Relaxed point defects in BiSbTe3 (P2/m)

Each is one defect in a periodic cell, named by the atoms that it adds and removes. Nearby atoms may have rearranged, and its site needn't be the most stable one. Unless it was free, the lattice is the bulk crystal's, which may come from another functional.

One interstitial Pd atom (Bi10PdSb10Te30, charge +2), relaxed in r2SCAN+rVV10:
51
Lattice="-7.5208 8.677 -0.001 5.0205 4.3385 10.4199 2.5003 8.677 -10.4188" pbc="T T T"
Sb 1.224 10.851 -8.459
Bi -2.499 13.037 -8.352
Te 0.098 8.705 -6.726
Te 3.705 10.817 -6.699
Te 0.103 12.969 -6.726
Te -3.805 15.229 -6.649
Pd -2.503 17.345 -5.222
Te -1.183 6.529 -3.8
Te 2.596 8.678 -3.772
Te -1.195 10.848 -3.791
Te -5.115 13.007 -3.723
Te 2.405 13.057 -3.703
Te -1.202 15.215 -3.741
Bi -2.522 12.977 -2.076
Bi 5.008 13 -2.07
Sb 1.273 6.461 -2.021
Bi -2.458 8.673 -2.03
Sb -6.291 10.808 -2.036
Sb 1.239 10.875 -2.029
Sb 1.279 15.176 -1.982
Bi -2.454 17.342 -1.927
Te 0.006 4.446 -0.007
Te -3.75 6.498 -0.032
Te 0.004 8.675 -0.007
Te -3.765 10.87 -0.019
Te 3.75 10.856 0.02
Te -0.002 12.901 -0.001
Te -3.75 15.157 0.006
Te 3.761 15.183 -0.01
Te 0.041 17.36 0.043
Bi -5.059 8.689 1.925
Sb 6.234 10.89 1.944
Sb -1.238 6.471 2.01
Bi 2.464 8.68 2.02
Sb -1.263 10.896 2.011
Sb -1.221 15.217 2.014
Bi 2.528 4.375 2.064
Bi 2.478 13.031 2.09
Te 5.118 8.661 3.656
Te -2.399 13.025 3.708
Te 1.2 6.507 3.776
Te -2.589 8.67 3.762
Te 1.191 10.826 3.794
Te 1.212 15.198 3.798
Te 3.815 6.496 6.613
Te -3.717 10.797 6.642
Te -0.091 8.648 6.716
Te -0.089 13.027 6.742
Bi 2.55 8.666 8.323
Sb -1.212 10.802 8.455
Te 4.988 4.332 10.366

One interstitial Pd atom (Bi10PdSb10Te30, charge +4), relaxed in r2SCAN+rVV10:
51
Lattice="-7.5208 8.677 -0.001 5.0205 4.3385 10.4199 2.5003 8.677 -10.4188" pbc="T T T"
Te 2.487 8.694 -10.348
Bi -2.524 13.063 -8.364
Sb 1.224 10.85 -8.314
Te 0.037 8.661 -6.657
Te 0.086 13.031 -6.686
Te -3.822 15.18 -6.657
Te 3.699 10.865 -6.605
Te -1.201 6.481 -3.818
Te 2.463 8.69 -3.771
Te -1.194 10.845 -3.773
Te -1.204 15.144 -3.785
Te -5.112 12.981 -3.744
Te 2.441 13.036 -3.715
Sb 1.279 6.506 -2.117
Bi -2.437 8.626 -2.072
Sb -6.397 10.904 -2.06
Bi -2.491 12.957 -2.075
Bi -2.479 17.276 -2.055
Sb 1.307 10.808 -2.039
Bi 4.999 13.061 -2.03
Sb 1.188 15.113 -2.026
Te 0.01 8.637 -0.083
Te 0.018 13.062 -0.058
Te 0.001 4.322 -0.014
Te -3.777 6.531 0.017
Te 3.732 6.537 -0.021
Te -3.751 10.812 -0.029
Te 3.76 10.843 -0.006
Te 3.782 15.153 0.01
Te -0.025 17.296 0.035
Sb -1.231 10.849 1.75
Bi 2.508 4.289 2.003
Bi 2.533 8.619 2.017
Sb 6.226 10.892 2.045
Bi 2.477 13.088 2.037
Sb -1.181 15.272 2.023
Sb -1.138 6.473 2.054
Bi -5.071 8.733 2.056
Te -2.382 12.896 3.621
Te 5.08 8.645 3.715
Te -2.323 8.755 3.668
Te 1.249 6.454 3.77
Te 1.126 10.856 3.772
Te 1.199 15.213 3.782
Pd -1.248 10.857 5.203
Te 3.764 6.56 6.641
Te -3.634 10.841 6.633
Te -0.192 12.916 6.748
Te -0.114 8.794 6.78
Bi 2.498 8.725 8.405
Sb -1.27 10.856 8.658

One interstitial Pd atom (Bi10PdSb10Te30), relaxed in r2SCAN+rVV10:
51
Lattice="-7.5208 8.677 -0.001 5.0205 4.3385 10.4199 2.5003 8.677 -10.4188" pbc="T T T"
Sb 1.171 10.832 -8.572
Bi -2.529 13.077 -8.365
Te 0.062 8.686 -6.757
Te 0.092 12.985 -6.801
Te 3.516 10.881 -6.58
Te -3.804 15.21 -6.621
Te -1.202 6.504 -3.78
Te -1.206 10.848 -3.776
Te -1.232 15.171 -3.776
Te 2.403 8.679 -3.688
Te -5.106 13.021 -3.705
Te 2.408 13.038 -3.69
Sb 1.228 6.497 -2.021
Bi -2.47 8.677 -2.017
Sb -6.273 10.813 -2.026
Sb 1.237 10.851 -2.006
Bi -2.511 12.976 -2.032
Bi 5.035 13.026 -2.011
Sb 1.2 15.161 -2.033
Bi -2.534 17.298 -1.998
Te 0.031 4.312 -0.007
Te -3.748 6.52 -0.009
Te 3.745 6.487 0.004
Te -7.491 8.675 -0.019
Te 0.018 8.692 -0.005
Te -3.755 10.838 -0.021
Te 3.764 10.846 0
Te -0.008 13.002 -0.008
Te 3.733 15.201 -0.017
Te -0.004 17.378 -0.012
Sb -1.178 6.448 1.866
Sb -1.206 15.257 1.886
Bi 2.512 8.683 2.035
Sb 6.293 10.886 1.99
Bi 2.471 13.026 2.031
Bi 2.518 4.284 2.149
Sb -1.249 10.843 2.074
Bi -4.978 8.764 2.162
Te 1.204 6.515 3.748
Te 5.128 8.675 3.659
Te -2.344 13.09 3.728
Te 1.204 15.21 3.73
Te -2.291 8.546 3.754
Te 1.23 10.852 3.779
Pd -3.84 10.775 3.955
Te 3.801 6.498 6.646
Te -0.066 8.691 6.739
Te -3.699 10.824 6.717
Te -0.05 13.022 6.728
Bi 2.539 8.681 8.395
Sb -1.205 10.843 8.432

One interstitial Pd atom (Bi10PdSb10Te30, charge +1, atomic moments summing to 0.7 μB), relaxed in r2SCAN+rVV10:
51
Lattice="-7.5208 8.677 -0.001 5.0205 4.3385 10.4199 2.5003 8.677 -10.4188" pbc="T T T"
Sb 1.231 10.854 -8.468
Bi -2.503 13.043 -8.359
Te 0.083 8.69 -6.737
Te 3.712 10.82 -6.68
Te 0.098 12.981 -6.74
Te -3.809 15.219 -6.649
Pd -2.484 17.337 -5.242
Te -1.191 6.518 -3.786
Te -1.196 10.845 -3.784
Te -1.211 15.217 -3.753
Te 2.54 8.684 -3.741
Te -5.11 13.01 -3.711
Te 2.409 13.044 -3.689
Bi -2.513 12.983 -2.065
Bi 5.014 12.992 -2.066
Sb 1.262 6.474 -2.014
Bi -2.467 8.673 -2.034
Sb -6.292 10.815 -2.021
Sb 1.238 10.861 -2.009
Sb 1.273 15.174 -1.969
Bi -2.462 17.34 -1.954
Te 0.01 4.398 -0.001
Te -3.751 6.496 -0.03
Te 0.002 8.674 -0.008
Te -3.762 10.865 -0.016
Te 3.752 10.858 0.015
Te -0.006 12.953 -0.006
Te -3.757 15.166 0.004
Te 3.761 15.182 -0.008
Te 0.032 17.36 0.027
Sb -1.232 6.482 1.988
Bi -5.053 8.691 1.958
Bi 2.471 8.683 2.022
Sb -1.254 10.887 1.998
Sb 6.238 10.88 1.96
Sb -1.223 15.212 2.003
Bi 2.517 4.368 2.054
Bi 2.477 13.031 2.068
Te -2.527 8.667 3.731
Te 5.106 8.665 3.664
Te -2.405 13.021 3.698
Te 1.202 6.512 3.766
Te 1.193 10.836 3.776
Te 1.213 15.198 3.781
Te 3.815 6.493 6.626
Te -3.714 10.802 6.641
Te -0.077 8.663 6.728
Te -0.082 13.026 6.741
Bi 2.55 8.663 8.345
Sb -1.219 10.811 8.446
Te 4.995 4.333 10.383

One interstitial Pd atom (Bi10PdSb10Te30, charge +3, atomic moments summing to 0.7 μB), relaxed in r2SCAN+rVV10:
51
Lattice="-7.5208 8.677 -0.001 5.0205 4.3385 10.4199 2.5003 8.677 -10.4188" pbc="T T T"
Te 2.479 8.688 -10.384
Bi -2.516 13.058 -8.365
Sb 1.235 10.869 -8.338
Te 0.049 8.658 -6.686
Te 0.084 13.019 -6.688
Te -3.811 15.182 -6.664
Te 3.707 10.857 -6.62
Te -1.205 6.489 -3.81
Te -1.207 10.842 -3.771
Te -1.212 15.157 -3.798
Te 2.444 8.688 -3.747
Te -5.113 13.006 -3.744
Te 2.427 13.03 -3.717
Sb 1.268 6.49 -2.087
Bi -2.442 8.637 -2.053
Sb -6.352 10.868 -2.051
Bi -2.501 12.969 -2.067
Sb 1.28 10.822 -2.016
Bi 5.003 13.046 -2.037
Sb 1.188 15.123 -2.041
Bi -2.489 17.281 -2.049
Te -0.001 4.325 -0.005
Te -3.764 6.517 0.02
Te 3.744 6.539 -0.018
Te 0.017 8.654 -0.042
Te -3.762 10.828 -0.028
Te 3.757 10.841 -0.004
Te 0.007 13.049 -0.046
Te 3.768 15.15 0.009
Te -0.012 17.307 0.034
Sb -1.25 10.847 1.795
Bi 2.493 4.307 2.007
Sb -1.17 6.502 2.05
Bi 2.516 8.64 2.03
Bi -5.071 8.713 2.037
Sb 6.245 10.875 2.012
Bi 2.487 13.084 2.035
Sb -1.186 15.255 2.033
Te -2.402 12.917 3.646
Te -2.382 8.73 3.66
Te 5.089 8.653 3.707
Te 1.237 6.472 3.766
Te 1.127 10.85 3.77
Te 1.21 15.207 3.783
Pd -1.25 10.853 5.203
Te 3.788 6.538 6.64
Te -3.633 10.846 6.634
Te -0.102 8.767 6.756
Te -0.122 12.948 6.754
Bi 2.526 8.701 8.401
Sb -1.246 10.854 8.612
